Relaxed surfaces of Sr4SnAs4 (P-43n)

Miller indices refer to the conventional cell with roughly a = 12.9 Å. A slab's termination, or an adsorbate's site, needn't be the most stable one. Unless it was free, the lattice is the bulk crystal's, which may come from another functional.

A (100) slab (96 As, 24 Sn and 96 Sr atoms, net moment 2.2 μB), relaxed in r2SCAN+rVV10:
216
Lattice="13.0119 0 0 0 26.0238 0 0 0 34.9178" pbc="T T F"
Sn 0 19.518 7.294
As 1.347 18.026 9.021
As 11.665 21.01 9.021
Sr 4.496 4.656 9.139
Sr 8.515 8.356 9.139
Sr 1.235 14.82 9.148
Sr 4.511 17.69 9.114
Sr 8.501 21.346 9.114
Sr 11.777 24.216 9.148
Sr 1.226 1.821 9.176
As 1.415 4.908 9.164
As 11.597 8.104 9.164
Sr 11.785 11.191 9.176
Sr 7.798 1.906 9.329
Sr 5.214 11.105 9.329
As 4.65 14.528 9.343
Sr 7.757 14.895 9.327
Sr 5.255 24.141 9.327
As 8.362 24.508 9.343
As 4.686 1.468 9.352
As 11.148 1.586 9.449
As 8.009 5.021 9.401
As 5.003 7.991 9.401
As 1.864 11.426 9.449
As 8.326 11.543 9.352
As 7.987 18.03 9.395
As 5.024 21.006 9.395
As 11.164 14.603 9.456
As 1.848 24.433 9.456
Sr 11.311 4.963 9.619
Sr 1.701 8.049 9.619
Sr 11.153 17.8 9.788
Sr 1.859 21.235 9.788
Sn 3.246 0.015 10.948
Sn 6.506 6.506 10.908
Sn 3.237 13.039 10.944
Sn 9.766 12.997 10.948
Sn 6.506 19.518 10.917
Sn 9.774 25.997 10.944
Sr 1.89 4.748 12.219
Sr 11.122 8.263 12.219
Sr 1.855 17.781 12.212
Sr 11.157 21.255 12.212
As 5.015 5.019 12.44
As 7.997 7.993 12.44
As 1.818 14.65 12.418
As 4.971 18.048 12.42
As 8.041 20.987 12.42
As 11.194 24.385 12.418
As 1.829 1.593 12.454
As 11.183 11.419 12.454
As 8.347 1.448 12.565
As 4.665 11.563 12.565
As 8.339 14.488 12.561
As 4.673 24.547 12.561
Sr 5.251 1.893 12.7
Sr 7.76 11.119 12.7
Sr 5.238 14.912 12.696
Sr 7.774 24.124 12.696
Sr 11.743 1.762 12.812
Sr 8.413 4.62 12.795
As 11.541 4.902 12.781
As 1.471 8.11 12.781
Sr 4.599 8.392 12.795
Sr 1.269 11.25 12.812
Sr 8.382 17.63 12.837
As 11.534 17.903 12.832
As 1.478 21.132 12.832
Sr 4.63 21.406 12.837
Sr 11.741 14.736 12.852
Sr 1.271 24.3 12.852
Sn 0 6.506 14.197
Sn 0 19.518 14.237
Sr 1.888 1.904 15.574
As 1.604 5.042 15.629
Sr 4.764 5.258 15.556
Sr 8.248 7.754 15.556
As 11.408 7.97 15.629
Sr 11.124 11.108 15.574
Sr 1.886 14.897 15.557
As 1.61 18.042 15.623
Sr 4.762 18.262 15.558
Sr 8.25 20.773 15.558
As 11.402 20.994 15.623
Sr 11.126 24.138 15.557
Sr 8.394 1.26 15.714
Sr 4.618 11.752 15.714
Sr 8.389 14.259 15.712
Sr 4.623 24.776 15.712
As 5.03 1.842 15.861
As 7.982 11.17 15.861
As 5.029 14.856 15.857
As 7.983 24.18 15.857
As 11.521 1.492 15.95
As 8.109 4.662 15.969
As 4.903 8.35 15.969
As 1.491 11.52 15.95
As 11.511 14.506 15.975
As 8.101 17.682 15.978
As 4.91 21.353 15.978
As 1.501 24.53 15.975
Sr 11.265 4.62 16.197
Sr 1.747 8.392 16.197
Sr 11.253 17.617 16.212
Sr 1.758 21.419 16.212
Sn 0 0.005 17.459
Sn 6.506 3.263 17.459
Sn 6.506 9.749 17.459
Sn 0 13.007 17.459
Sn 6.506 16.268 17.459
Sn 6.506 22.768 17.459
Sr 1.747 4.62 18.721
Sr 11.265 8.392 18.721
Sr 1.758 17.617 18.706
Sr 11.253 21.419 18.706
As 4.903 4.662 18.948
As 8.109 8.35 18.948
As 1.501 14.506 18.943
As 4.91 17.682 18.94
As 8.101 21.353 18.94
As 11.511 24.53 18.943
As 1.491 1.492 18.968
As 11.521 11.52 18.968
As 7.982 1.842 19.056
As 5.03 11.17 19.056
As 7.983 14.856 19.061
As 5.029 24.18 19.061
Sr 4.618 1.26 19.204
Sr 8.394 11.752 19.204
Sr 4.623 14.259 19.206
Sr 8.389 24.776 19.206
Sr 11.124 1.904 19.344
As 11.408 5.042 19.289
As 1.604 7.97 19.289
Sr 1.888 11.108 19.344
As 11.402 18.042 19.294
As 1.61 20.994 19.294
Sr 8.248 5.258 19.362
Sr 4.764 7.754 19.362
Sr 11.126 14.897 19.361
Sr 8.25 18.262 19.36
Sr 4.762 20.773 19.36
Sr 1.886 24.138 19.361
Sn 0 6.506 20.721
Sn 0 19.518 20.681
Sr 1.269 1.762 22.106
Sr 4.599 4.62 22.123
As 1.471 4.902 22.137
As 11.541 8.11 22.137
Sr 8.413 8.392 22.123
Sr 11.743 11.25 22.106
Sr 1.271 14.736 22.065
Sr 4.63 17.63 22.081
As 1.478 17.903 22.086
As 11.534 21.132 22.086
Sr 8.382 21.406 22.081
Sr 11.741 24.3 22.065
Sr 7.76 1.893 22.218
Sr 5.251 11.119 22.218
Sr 7.774 14.912 22.222
Sr 5.238 24.124 22.222
As 4.665 1.448 22.353
As 8.347 11.563 22.353
As 4.673 14.488 22.357
As 8.339 24.547 22.357
As 11.183 1.593 22.464
As 7.997 5.019 22.478
As 5.015 7.993 22.478
As 1.829 11.419 22.464
As 11.194 14.65 22.5
As 8.041 18.048 22.498
As 4.971 20.987 22.498
As 1.818 24.385 22.5
Sr 11.122 4.748 22.699
Sr 1.89 8.263 22.699
Sr 11.157 17.781 22.706
Sr 1.855 21.255 22.706
Sn 9.766 0.015 23.97
Sn 6.506 6.506 24.009
Sn 3.246 12.997 23.97
Sn 9.774 13.039 23.974
Sn 6.506 19.518 24.001
Sn 3.237 25.997 23.974
Sr 1.859 17.8 25.13
Sr 11.153 21.235 25.13
Sr 1.701 4.963 25.299
Sr 11.311 8.049 25.299
As 1.864 1.586 25.469
As 5.003 5.021 25.517
As 8.009 7.991 25.517
As 11.148 11.426 25.469
As 1.848 14.603 25.462
As 5.024 18.03 25.522
As 7.987 21.006 25.522
As 11.164 24.433 25.462
As 8.326 1.468 25.566
Sr 5.214 1.906 25.589
Sr 7.798 11.105 25.589
As 4.686 11.543 25.566
As 8.362 14.528 25.575
Sr 5.255 14.895 25.591
Sr 7.757 24.141 25.591
As 4.65 24.508 25.575
Sr 11.785 1.821 25.742
Sr 1.226 11.191 25.742
Sr 8.515 4.656 25.779
As 11.597 4.908 25.753
As 1.415 8.104 25.753
Sr 4.496 8.356 25.779
Sr 11.777 14.82 25.77
Sr 8.501 17.69 25.804
Sr 4.511 21.346 25.804
Sr 1.235 24.216 25.77
As 11.665 18.026 25.896
As 1.347 21.01 25.896
Sn 0 19.518 27.623

A (100) slab with Sn3 beyond the crystal's formula (32 As, 11 Sn and 32 Sr atoms), relaxed in r2SCAN+rVV10:
75
Lattice="13.0119 0 0 0 13.0119 0 0 0 28.4119" pbc="T T F"
Sn 0 0 7.372
Sn 3.283 6.434 7.46
Sn 9.729 6.577 7.46
Sr 8.498 1.78 8.953
Sr 4.514 11.232 8.953
As 11.637 1.424 9.124
As 8.454 4.971 9.136
As 4.558 8.041 9.136
As 1.375 11.588 9.124
As 1.921 5.069 9.261
As 11.091 7.943 9.261
As 5.04 1.563 9.418
As 7.971 11.449 9.418
Sr 11.778 4.615 9.507
Sr 1.234 8.397 9.507
Sr 1.896 1.891 9.66
Sr 5.307 4.723 9.677
Sr 7.705 8.289 9.677
Sr 11.116 11.121 9.66
Sn 6.506 0 10.862
Sr 11.273 1.254 12.304
As 8.118 1.459 12.338
Sr 8.417 4.595 12.318
Sr 4.595 8.417 12.318
As 4.894 11.553 12.338
Sr 1.738 11.758 12.304
Sr 1.903 5.245 12.452
Sr 11.109 7.767 12.452
As 11.551 4.673 12.601
As 1.461 8.339 12.601
As 5.016 4.994 12.73
As 7.996 8.017 12.73
As 1.624 1.835 12.766
As 11.388 11.177 12.766
Sr 4.79 1.847 12.952
Sr 8.222 11.165 12.952
Sn 0 3.256 14.206
Sn 6.506 6.506 14.206
Sn 0 9.756 14.206
Sr 8.222 1.847 15.46
Sr 4.79 11.165 15.46
As 11.388 1.835 15.646
As 1.624 11.177 15.646
As 7.996 4.994 15.682
As 5.016 8.017 15.682
As 1.461 4.673 15.811
As 11.551 8.339 15.811
Sr 11.109 5.245 15.96
Sr 1.903 7.767 15.96
Sr 1.738 1.254 16.108
As 4.894 1.459 16.074
Sr 4.595 4.595 16.094
Sr 8.417 8.417 16.094
As 8.118 11.553 16.074
Sr 11.273 11.758 16.108
Sn 6.506 0 17.55
Sr 7.705 4.723 18.735
Sr 5.307 8.289 18.735
Sr 11.116 1.891 18.752
Sr 1.896 11.121 18.752
Sr 1.234 4.615 18.905
Sr 11.778 8.397 18.905
As 7.971 1.563 18.994
As 5.04 11.449 18.994
As 11.091 5.069 19.151
As 1.921 7.943 19.151
As 1.375 1.424 19.288
As 4.558 4.971 19.275
As 8.454 8.041 19.275
As 11.637 11.588 19.288
Sr 4.514 1.78 19.459
Sr 8.498 11.232 19.459
Sn 0 0 21.04
Sn 9.729 6.434 20.952
Sn 3.283 6.577 20.952

A (100) slab with As2SnSr4 beyond the crystal's formula (94 As, 24 Sn and 96 Sr atoms, net moment 1 μB), relaxed in r2SCAN+rVV10:
214
Lattice="13.0119 0 0 0 26.0238 0 0 0 34.9178" pbc="T T F"
Sn 0.012 19.454 7.304
As 1.51 18.157 9.03
Sr 11.127 11.051 9.131
Sr 1.829 14.982 9.125
Sr 4.699 18.27 9.146
Sr 8.296 20.706 9.147
As 11.509 20.754 9.061
As 1.609 4.97 9.166
Sr 4.673 5.269 9.202
Sr 8.331 7.749 9.189
As 11.374 8.048 9.173
Sr 11.219 23.764 9.207
Sr 8.221 1.164 9.344
Sr 2.119 1.97 9.263
Sr 4.587 11.726 9.336
Sr 8.368 14.279 9.333
As 8.048 24.116 9.259
Sr 4.548 24.684 9.294
As 5.162 1.751 9.391
As 7.949 11.198 9.367
As 1.477 11.527 9.409
As 11.507 14.508 9.41
As 4.994 14.856 9.351
As 4.931 21.369 9.42
As 1.387 24.596 9.351
As 8.232 4.581 9.46
As 4.887 8.352 9.477
As 8.066 17.656 9.45
Sr 11.535 5.089 9.648
Sr 1.501 8.161 9.585
Sr 11.278 17.626 9.818
Sr 1.713 21.366 9.787
Sn 12.753 0.216 10.674
Sn 12.999 13.016 10.922
Sn 6.541 22.77 10.917
Sn 6.571 3.292 10.978
Sn 6.502 9.745 10.955
Sn 6.46 16.272 10.958
Sr 1.771 4.608 12.215
Sr 11.242 8.454 12.221
Sr 1.732 17.662 12.22
Sr 11.258 21.366 12.268
As 1.427 1.47 12.379
As 1.462 14.566 12.411
As 4.866 17.727 12.415
As 8.123 21.342 12.414
As 11.532 24.532 12.358
As 8.053 1.786 12.536
As 4.943 4.65 12.457
As 8.088 8.343 12.472
As 11.512 11.56 12.477
As 5.005 24.169 12.509
As 5.027 11.179 12.574
As 7.955 14.869 12.575
Sr 4.634 1.253 12.689
Sr 8.372 11.759 12.703
Sr 4.584 14.264 12.7
Sr 1.756 24.275 12.691
Sr 8.427 24.724 12.713
As 11.42 5.014 12.78
Sr 4.746 7.768 12.827
As 1.6 7.97 12.758
Sr 1.877 11.089 12.782
Sr 8.218 18.246 12.846
Sr 4.751 20.821 12.834
As 1.59 21.04 12.832
Sr 8.31 5.267 12.85
Sr 11.114 14.879 12.857
As 11.385 18.046 12.857
Sr 11.177 1.89 12.986
Sn 0 6.511 14.178
Sn 0.007 19.527 14.243
Sr 1.281 1.765 15.541
Sr 1.249 14.754 15.546
Sr 11.762 24.297 15.537
Sr 4.616 4.616 15.581
As 1.473 4.913 15.617
As 11.546 8.103 15.628
Sr 8.403 8.406 15.584
Sr 11.76 11.267 15.579
Sr 4.615 17.637 15.552
As 1.48 17.918 15.622
As 11.536 21.145 15.629
Sr 8.397 21.404 15.571
Sr 7.775 1.882 15.713
Sr 5.249 11.121 15.709
Sr 7.756 14.895 15.725
Sr 5.25 24.142 15.676
As 4.677 1.469 15.847
As 8.347 11.547 15.868
As 4.663 14.5 15.853
As 1.846 24.442 15.921
As 8.359 24.543 15.867
As 11.195 1.612 16.045
As 8.009 5 15.973
As 5.008 7.996 15.965
As 1.843 11.416 15.956
As 11.174 14.623 16.001
As 7.996 18.029 15.964
As 5.019 21.023 15.959
Sr 11.139 4.791 16.219
Sr 1.882 8.253 16.189
Sr 11.111 17.767 16.215
Sr 1.902 21.31 16.195
Sn 3.247 13.016 17.445
Sn 3.245 26.011 17.434
Sn 6.506 6.505 17.459
Sn 9.765 13.016 17.473
Sn 6.506 19.521 17.459
Sn 9.767 26.011 17.484
Sr 1.873 4.791 18.699
Sr 11.13 8.253 18.728
Sr 1.901 17.767 18.703
Sr 11.109 21.31 18.723
As 1.817 1.612 18.873
As 5.003 5 18.945
As 1.838 14.623 18.916
As 8.004 7.996 18.953
As 11.169 11.416 18.962
As 5.016 18.029 18.953
As 7.993 21.023 18.959
As 11.166 24.442 18.997
As 8.335 1.469 19.07
As 4.664 11.547 19.05
As 8.349 14.5 19.065
As 4.653 24.543 19.051
Sr 5.237 1.882 19.205
Sr 7.763 11.121 19.208
Sr 5.256 14.895 19.193
Sr 7.762 24.142 19.242
Sr 8.396 4.616 19.337
As 11.539 4.913 19.301
As 1.466 8.103 19.29
Sr 4.609 8.406 19.334
Sr 1.252 11.267 19.339
As 11.532 17.918 19.295
As 1.476 21.145 19.289
Sr 4.615 21.404 19.347
Sr 11.731 1.765 19.377
Sr 11.763 14.754 19.372
Sr 8.397 17.637 19.366
Sr 1.25 24.297 19.381
Sn 0 6.511 20.74
Sn 13.005 19.527 20.675
Sr 1.835 1.89 21.932
As 1.592 5.014 22.138
Sr 4.702 5.267 22.067
Sr 8.266 7.768 22.09
Sr 11.135 11.089 22.136
Sr 1.898 14.879 22.06
As 1.627 18.046 22.061
Sr 4.793 18.246 22.072
Sr 8.261 20.821 22.084
As 11.422 21.04 22.086
Sr 8.378 1.253 22.228
As 11.412 7.97 22.16
Sr 4.64 11.759 22.215
Sr 8.428 14.264 22.218
Sr 11.256 24.275 22.226
Sr 4.585 24.724 22.205
As 7.985 11.179 22.344
As 5.056 14.869 22.343
As 4.959 1.786 22.382
As 4.924 8.343 22.446
As 1.5 11.56 22.44
As 8.007 24.169 22.409
As 11.585 1.47 22.539
As 8.069 4.65 22.461
As 11.55 14.566 22.507
As 8.146 17.727 22.502
As 4.889 21.342 22.504
Sr 1.754 21.366 22.649
As 1.48 24.532 22.56
Sr 11.241 4.608 22.703
Sr 1.77 8.454 22.697
Sr 11.28 17.662 22.698
Sn 6.44 3.292 23.94
Sn 6.509 9.745 23.963
Sn 0.013 13.016 23.996
Sn 6.552 16.272 23.96
Sn 6.471 22.77 24.001
Sn 0.259 0.216 24.244
Sr 1.733 17.626 25.1
Sr 11.299 21.366 25.131
Sr 1.477 5.089 25.27
Sr 11.511 8.161 25.333
As 8.125 8.352 25.44
As 7.85 1.751 25.527
As 4.78 4.581 25.458
As 11.535 11.527 25.508
As 1.505 14.508 25.507
As 4.946 17.656 25.467
As 8.081 21.369 25.498
Sr 4.791 1.164 25.574
As 5.063 11.198 25.551
Sr 8.425 11.726 25.582
Sr 4.644 14.279 25.584
As 8.018 14.856 25.567
As 11.625 24.596 25.566
Sr 8.464 24.684 25.623
Sr 10.893 1.97 25.655
Sr 8.339 5.269 25.716
Sr 4.681 7.749 25.728
As 1.638 8.048 25.745
Sr 1.793 23.764 25.711
As 4.964 24.116 25.658
As 11.402 4.97 25.752
Sr 1.885 11.051 25.787
Sr 11.182 14.982 25.793
Sr 8.313 18.27 25.772
Sr 4.716 20.706 25.77
As 11.502 18.157 25.888
As 1.503 20.754 25.856
Sn 13 19.454 27.614

A (100) slab with Sn3Sr2 beyond the crystal's formula (92 As, 26 Sn and 94 Sr atoms), relaxed in r2SCAN+rVV10:
212
Lattice="13.0119 0 0 0 26.0238 0 0 0 34.9178" pbc="T T F"
Sn 0.045 6.47 7.314
Sn 13.005 19.513 7.308
As 11.55 7.856 9.024
As 1.483 18.18 9.026
As 1.465 5.07 9.061
Sr 8.327 7.794 9.129
Sr 11.189 11.02 9.136
Sr 1.833 14.982 9.139
Sr 4.691 18.272 9.138
As 11.459 20.815 9.05
Sr 2.134 1.991 9.243
Sr 11.447 23.829 9.171
As 5.089 1.715 9.287
Sr 4.876 5.179 9.301
Sr 4.629 11.734 9.339
Sr 8.381 14.236 9.35
Sr 8.231 20.508 9.302
As 4.942 8.32 9.446
As 8.005 11.143 9.362
As 1.495 11.517 9.423
As 11.521 14.474 9.411
As 4.987 14.85 9.356
As 8.1 17.544 9.419
As 5.021 21.388 9.399
As 1.378 24.629 9.352
Sr 4.433 24.694 9.387
As 8.179 4.78 9.453
Sr 1.752 8.338 9.789
Sr 11.303 17.611 9.811
Sr 1.785 21.364 9.794
Sr 11.293 4.804 9.874
Sn 6.92 2.895 10.629
Sn 12.766 0.322 10.677
Sn 6.737 22.981 10.727
Sn 0.004 13.005 10.94
Sn 6.516 9.719 10.967
Sn 6.463 16.255 10.965
Sr 11.263 8.366 12.239
Sr 1.757 17.683 12.233
Sr 1.834 4.644 12.259
As 4.992 4.551 12.336
Sr 11.245 21.397 12.263
As 11.472 24.573 12.27
As 1.455 1.523 12.365
As 8.138 8.312 12.429
As 11.537 11.481 12.439
As 1.465 14.566 12.425
As 4.895 17.77 12.385
As 8.12 21.367 12.377
As 5.035 24.192 12.472
Sr 4.706 1.36 12.635
As 5.039 11.164 12.567
As 7.953 14.846 12.586
As 8.076 1.843 12.672
Sr 8.396 11.733 12.709
Sr 4.594 14.254 12.711
Sr 4.872 20.938 12.722
Sr 1.779 24.321 12.696
Sr 8.115 5.168 12.79
Sr 4.787 7.679 12.828
As 1.618 7.971 12.826
Sr 1.895 11.109 12.839
As 11.398 18.052 12.84
As 1.622 21.061 12.828
Sr 8.355 24.802 12.815
As 11.351 5.011 12.879
Sr 11.114 14.888 12.853
Sr 8.229 18.249 12.869
Sr 11.149 1.868 13.028
Sn 0.002 6.488 14.227
Sn 0.014 19.55 14.227
Sr 1.29 1.765 15.528
Sr 4.642 4.621 15.493
Sr 4.619 17.681 15.528
Sr 8.398 21.406 15.541
Sr 11.755 24.296 15.529
As 1.487 4.901 15.622
As 11.551 8.112 15.625
Sr 8.399 8.367 15.554
Sr 11.757 11.268 15.572
Sr 1.253 14.77 15.563
As 1.478 17.93 15.616
As 11.542 21.152 15.627
Sr 5.238 24.153 15.642
Sr 5.256 11.109 15.716
Sr 7.753 14.91 15.733
As 4.666 1.476 15.837
Sr 7.764 1.904 15.778
As 8.352 11.53 15.87
As 4.659 14.514 15.857
As 5.038 21.025 15.915
As 1.831 24.441 15.913
As 8.358 24.532 15.906
As 7.995 5.013 15.955
As 5.023 7.992 15.951
As 1.837 11.422 15.973
As 11.173 14.62 15.987
As 8.004 18.04 15.978
As 11.208 1.596 16.059
Sr 11.093 4.771 16.227
Sr 1.906 8.26 16.203
Sr 11.12 17.781 16.213
Sr 1.927 21.314 16.184
Sn 3.239 26.009 17.416
Sn 6.506 6.491 17.459
Sn 3.253 13.018 17.451
Sn 9.759 13.018 17.467
Sn 6.506 19.55 17.459
Sn 9.773 26.009 17.502
Sr 1.919 4.771 18.691
Sr 11.106 8.26 18.715
Sr 1.892 17.781 18.704
Sr 11.085 21.314 18.734
As 1.804 1.596 18.859
As 11.174 11.422 18.945
As 1.839 14.62 18.931
As 5.007 18.04 18.939
As 5.017 5.013 18.963
As 7.988 7.992 18.967
As 4.659 11.53 19.048
As 7.974 21.025 19.003
As 11.181 24.441 19.005
As 4.654 24.532 19.012
As 8.346 1.476 19.081
Sr 5.248 1.904 19.14
As 8.353 14.514 19.061
Sr 7.756 11.109 19.202
Sr 5.259 14.91 19.184
As 11.524 4.901 19.296
As 1.461 8.112 19.293
Sr 1.255 11.268 19.346
As 11.534 17.93 19.302
As 1.47 21.152 19.291
Sr 7.774 24.153 19.275
Sr 11.722 1.765 19.389
Sr 8.37 4.621 19.425
Sr 4.613 8.367 19.363
Sr 11.759 14.77 19.355
Sr 8.392 17.681 19.39
Sr 4.614 21.406 19.377
Sr 1.257 24.296 19.389
Sn 13.01 6.488 20.691
Sn 12.998 19.55 20.691
Sr 1.863 1.868 21.889
As 1.661 5.011 22.039
Sr 4.783 18.249 22.049
Sr 4.897 5.168 22.127
Sr 8.225 7.679 22.09
As 11.394 7.971 22.092
Sr 11.117 11.109 22.079
Sr 1.898 14.888 22.065
As 1.614 18.052 22.078
As 11.39 21.061 22.09
Sr 4.657 24.802 22.103
As 4.936 1.843 22.246
Sr 4.616 11.733 22.209
Sr 8.418 14.254 22.207
Sr 8.14 20.938 22.196
Sr 11.233 24.321 22.221
Sr 8.306 1.36 22.283
As 5.059 14.846 22.332
As 7.973 11.164 22.351
As 7.977 24.192 22.446
As 4.874 8.312 22.489
As 1.474 11.481 22.479
As 11.547 14.566 22.493
As 8.117 17.77 22.533
As 4.891 21.367 22.541
As 11.557 1.523 22.553
As 8.02 4.551 22.582
As 1.54 24.573 22.648
Sr 11.177 4.644 22.659
Sr 1.749 8.366 22.679
Sr 11.255 17.683 22.685
Sr 1.767 21.397 22.655
Sn 6.495 9.719 23.951
Sn 13.008 13.005 23.978
Sn 6.549 16.255 23.953
Sn 0.246 0.322 24.241
Sn 6.275 22.981 24.191
Sn 6.092 2.895 24.289
Sr 1.719 4.804 25.044
Sr 11.259 8.338 25.129
Sr 1.708 17.611 25.107
Sr 11.227 21.364 25.124
As 4.833 4.78 25.465
As 8.069 8.32 25.472
As 11.516 11.517 25.495
As 1.491 14.474 25.507
As 4.912 17.544 25.499
As 7.991 21.388 25.519
Sr 8.579 24.694 25.531
As 7.923 1.715 25.631
Sr 8.136 5.179 25.617
As 5.007 11.143 25.556
Sr 8.383 11.734 25.579
Sr 4.63 14.236 25.568
As 8.024 14.85 25.562
Sr 4.781 20.508 25.616
As 11.634 24.629 25.566
Sr 10.878 1.991 25.675
Sr 1.565 23.829 25.747
Sr 4.684 7.794 25.789
Sr 1.823 11.02 25.782
Sr 11.179 14.982 25.779
Sr 8.321 18.272 25.78
As 11.546 5.07 25.856
As 1.462 7.856 25.894
As 11.529 18.18 25.892
As 1.553 20.815 25.867
Sn 12.967 6.47 27.604
Sn 0.007 19.513 27.61

A (100) slab with SnSr2 beyond the crystal's formula (92 As, 24 Sn and 94 Sr atoms), relaxed in r2SCAN+rVV10:
210
Lattice="13.0119 0 0 0 26.0238 0 0 0 34.9178" pbc="T T F"
Sn 13.01 19.533 7.304
As 1.494 18.186 9.027
As 11.527 20.882 9.031
Sr 11.012 10.994 9.13
Sr 1.795 15.039 9.094
Sr 11.167 24.029 9.121
Sr 1.998 1.595 9.193
Sr 8.441 7.767 9.223
As 11.46 7.884 9.157
Sr 4.702 18.296 9.157
Sr 8.327 20.751 9.154
As 5.043 1.664 9.331
As 7.843 11.146 9.314
As 1.55 11.606 9.29
Sr 8.378 14.278 9.307
As 4.984 15.001 9.301
Sr 4.693 24.651 9.309
Sr 8.352 1.354 9.442
As 11.619 1.605 9.401
As 8.124 4.695 9.409
As 11.51 14.495 9.385
As 8.025 24.183 9.362
Sr 4.692 12.021 9.458
As 8.103 17.676 9.46
As 4.964 21.362 9.476
As 1.487 24.515 9.468
Sr 11.122 4.809 9.707
Sr 1.261 8.584 9.661
Sr 11.296 17.661 9.795
Sr 1.732 21.359 9.809
Sn 6.188 3.557 10.625
Sn 6.238 9.527 10.743
Sn 13.006 12.98 10.865
Sn 12.96 0.015 10.972
Sn 6.491 16.298 10.962
Sn 6.59 22.746 10.99
Sr 11.127 8.364 12.209
Sr 1.738 17.639 12.221
Sr 11.288 21.381 12.223
As 1.556 1.483 12.415
Sr 1.798 4.545 12.45
As 7.99 8.327 12.417
As 11.504 11.479 12.375
As 1.457 14.513 12.398
As 4.878 17.701 12.447
As 8.17 21.307 12.442
As 11.497 24.508 12.427
As 7.897 1.946 12.482
As 4.851 4.696 12.516
As 5.008 11.166 12.519
As 7.934 14.797 12.537
Sr 4.768 1.289 12.647
Sr 8.246 11.62 12.566
As 5.075 24.164 12.58
As 1.63 7.938 12.657
Sr 4.592 14.299 12.737
Sr 8.374 24.859 12.707
Sr 11.041 1.928 12.826
As 11.436 5.022 12.779
Sr 8.162 5.158 12.778
Sr 1.893 11.134 12.839
Sr 11.094 14.832 12.817
As 11.411 18.015 12.838
As 1.615 21.004 12.845
Sr 1.938 24.171 12.84
Sr 8.255 18.237 12.86
Sr 4.784 20.788 12.854
Sr 4.793 7.774 12.998
Sn 13.01 6.56 14.161
Sn 0.004 19.509 14.239
Sr 8.391 8.389 15.528
Sr 11.742 11.29 15.513
Sr 1.259 1.731 15.562
Sr 4.621 4.581 15.627
As 1.46 4.94 15.623
As 11.558 8.136 15.599
Sr 1.253 14.744 15.554
Sr 4.615 17.625 15.579
As 1.479 17.897 15.626
As 11.543 21.126 15.623
Sr 8.403 21.411 15.565
Sr 11.758 24.284 15.565
Sr 7.76 1.889 15.656
Sr 5.256 11.144 15.693
Sr 7.76 14.872 15.692
Sr 5.257 24.147 15.722
As 4.663 1.466 15.848
As 8.358 11.537 15.811
As 4.66 14.48 15.874
As 8.354 24.549 15.854
As 11.178 1.618 15.977
As 7.997 5.02 15.952
As 4.976 8.033 16.04
As 1.827 11.403 15.982
As 11.178 14.599 15.975
As 7.998 18.007 15.972
As 5.016 21.017 15.97
As 1.835 24.437 15.99
Sr 11.129 4.773 16.176
Sr 1.87 8.263 16.238
Sr 11.115 17.746 16.208
Sr 1.899 21.28 16.211
Sn 9.753 0.015 17.449
Sn 9.763 12.992 17.447
Sn 3.259 0.015 17.469
Sn 6.506 6.513 17.459
Sn 3.249 12.992 17.471
Sn 6.506 19.516 17.459
Sr 1.883 4.773 18.742
Sr 11.142 8.263 18.68
Sr 1.897 17.746 18.71
Sr 11.113 21.28 18.707
As 1.834 1.618 18.941
As 8.036 8.033 18.877
As 11.185 11.403 18.936
As 1.834 14.599 18.942
As 5.014 18.007 18.946
As 7.996 21.017 18.947
As 11.177 24.437 18.928
As 5.015 5.02 18.966
As 8.352 14.48 19.044
As 8.348 1.466 19.07
As 4.653 11.537 19.107
As 4.658 24.549 19.064
Sr 7.756 11.144 19.225
Sr 5.252 14.872 19.226
Sr 7.755 24.147 19.196
Sr 5.252 1.889 19.262
Sr 8.391 4.581 19.291
As 11.552 4.94 19.295
As 1.454 8.136 19.319
Sr 8.397 17.625 19.339
As 11.533 17.897 19.292
As 1.469 21.126 19.294
Sr 11.753 1.731 19.356
Sr 4.621 8.389 19.389
Sr 1.27 11.29 19.405
Sr 11.759 14.744 19.364
Sr 4.609 21.411 19.352
Sr 1.254 24.284 19.353
Sn 13.008 19.509 20.679
Sn 0.002 6.56 20.757
Sr 8.219 7.774 21.919
Sr 1.971 1.928 22.092
As 1.576 5.022 22.139
Sr 4.85 5.158 22.14
Sr 11.119 11.134 22.079
Sr 1.918 14.832 22.101
As 1.601 18.015 22.08
Sr 4.756 18.237 22.058
Sr 8.228 20.788 22.064
As 11.397 21.004 22.073
Sr 11.074 24.171 22.078
Sr 8.42 14.299 22.181
Sr 4.638 24.859 22.211
Sr 8.244 1.289 22.271
As 11.382 7.938 22.26
As 7.937 24.164 22.338
As 5.115 1.946 22.435
As 8.161 4.696 22.401
As 8.004 11.166 22.398
Sr 4.766 11.62 22.352
As 5.077 14.797 22.381
As 11.456 1.483 22.503
Sr 11.214 4.545 22.468
As 5.022 8.327 22.501
As 1.508 11.479 22.543
As 11.555 14.513 22.52
As 8.134 17.701 22.471
As 4.842 21.307 22.476
As 1.515 24.508 22.491
Sr 1.885 8.364 22.709
Sr 11.274 17.639 22.696
Sr 1.724 21.381 22.695
Sn 0.052 0.015 23.946
Sn 6.422 22.746 23.928
Sn 6.52 16.298 23.956
Sn 0.006 12.98 24.053
Sn 6.773 9.527 24.175
Sn 6.824 3.557 24.292
Sr 1.715 17.661 25.123
Sr 11.28 21.359 25.109
Sr 1.89 4.809 25.211
Sr 11.751 8.584 25.256
As 8.048 21.362 25.442
As 11.525 24.515 25.45
Sr 4.66 1.354 25.476
As 1.393 1.605 25.517
As 4.888 4.695 25.509
Sr 8.32 12.021 25.459
As 1.502 14.495 25.533
As 4.909 17.676 25.458
As 7.969 1.664 25.586
As 5.169 11.146 25.604
As 11.462 11.606 25.628
Sr 4.634 14.278 25.611
As 8.028 15.001 25.617
As 4.987 24.183 25.556
Sr 8.319 24.651 25.608
Sr 11.014 1.595 25.725
Sr 4.571 7.767 25.695
As 1.552 7.884 25.761
Sr 2 10.994 25.788
Sr 11.217 15.039 25.823
Sr 8.31 18.296 25.761
Sr 4.685 20.751 25.764
Sr 1.845 24.029 25.797
As 11.518 18.186 25.891
As 1.485 20.882 25.886
Sn 0.002 19.533 27.614
